Relaxed structures: GaAs/In0.25Al0.25Ga0.5As on GaAs(001)

Each layer is strained to the substrate's lattice, and an alloy is one quasirandom cell.

A superlattice of the two layers (Al6As48Ga36In6), relaxed in r2SCAN:
96
Lattice="7.9917 0 0 0 7.9917 0 0 0 34.5581" pbc="T T T"
Ga 4.01 0.025 0.663
Ga 7.978 0.022 0.664
Ga 4.009 3.976 0.705
Ga 7.976 3.978 0.675
As 1.998 0.005 2.065
As 5.994 0.024 2.099
As 1.99 3.993 2.083
As 6 3.974 2.117
Ga 1.996 1.996 3.498
Ga 5.997 1.995 3.535
Ga 1.997 5.998 3.49
Ga 5.996 5.998 3.496
As 0.009 1.996 4.927
As 3.988 1.997 4.923
As 0.003 5.997 4.911
As 3.995 5.995 4.909
Ga 0.003 3.999 6.331
Ga 3.993 3.999 6.33
Ga 0.003 7.989 6.332
Ga 3.993 7.989 6.331
As 5.995 0 7.74
As 1.998 3.998 7.748
As 5.994 3.997 7.744
As 1.997 7.99 7.744
Ga 1.997 1.995 9.157
Ga 5.995 1.996 9.157
Ga 1.997 5.997 9.157
Ga 5.995 5.997 9.157
As 0.001 1.996 10.576
As 3.995 1.989 10.568
As 0.002 5.995 10.571
As 3.994 6.002 10.563
Ga 0.002 3.999 11.985
Ga 3.992 3.999 11.958
Ga 0.002 7.988 11.992
Ga 3.993 7.988 11.995
As 2.013 3.998 13.386
As 5.977 4.004 13.369
As 1.995 7.988 13.42
As 5.996 7.981 13.406
Ga 2.007 2.013 14.816
Ga 5.982 2.014 14.778
Ga 2.008 5.977 14.826
Ga 5.982 5.975 14.818
As 4.017 1.998 16.225
As 7.969 2.081 16.175
As 7.987 5.905 16.213
As 3.998 5.993 16.264
Ga 4.013 0.019 17.665
In 7.956 0.013 17.727
Ga 4.013 3.977 17.663
Ga 7.967 3.974 17.7
As 2.018 3.906 19.061
As 2.113 0.094 19.151
As 5.964 3.994 19.154
As 5.858 7.989 19.252
Ga 2.064 2.022 20.612
Al 5.939 2.018 20.619
In 2.065 5.972 20.623
Al 5.925 5.97 20.624
As 0.007 1.999 21.922
As 7.893 5.993 22.012
As 4.002 2.011 22.146
As 4.093 5.988 22.24
Al 4.008 0.022 23.619
In 7.982 0.024 23.603
Ga 4.005 3.978 23.615
In 7.981 3.971 23.602
As 2.092 0.002 25.136
As 2.1 3.995 25.117
As 5.89 3.987 25.133
As 5.898 0.008 25.154
Ga 2.053 2.01 26.545
Ga 5.946 2.011 26.539
Ga 2.055 5.982 26.549
Al 5.948 5.981 26.542
As 7.983 2.079 27.863
As 0.001 5.902 27.882
As 4.013 1.996 28.02
As 4.005 5.998 28.042
In 7.966 0.007 29.407
Ga 4.009 3.983 29.443
Ga 7.979 3.976 29.383
Ga 4.008 0.015 29.454
As 1.983 3.907 30.799
As 2.074 0.092 30.898
As 6.008 3.997 30.878
As 5.906 7.987 30.985
Al 5.985 2.021 32.343
Ga 2.009 2.024 32.353
In 2.009 5.968 32.362
Al 5.982 5.969 32.355
As 4.002 2.026 33.787
As 7.989 2.005 33.765
As 4.095 5.974 33.883
As 7.894 5.991 33.857
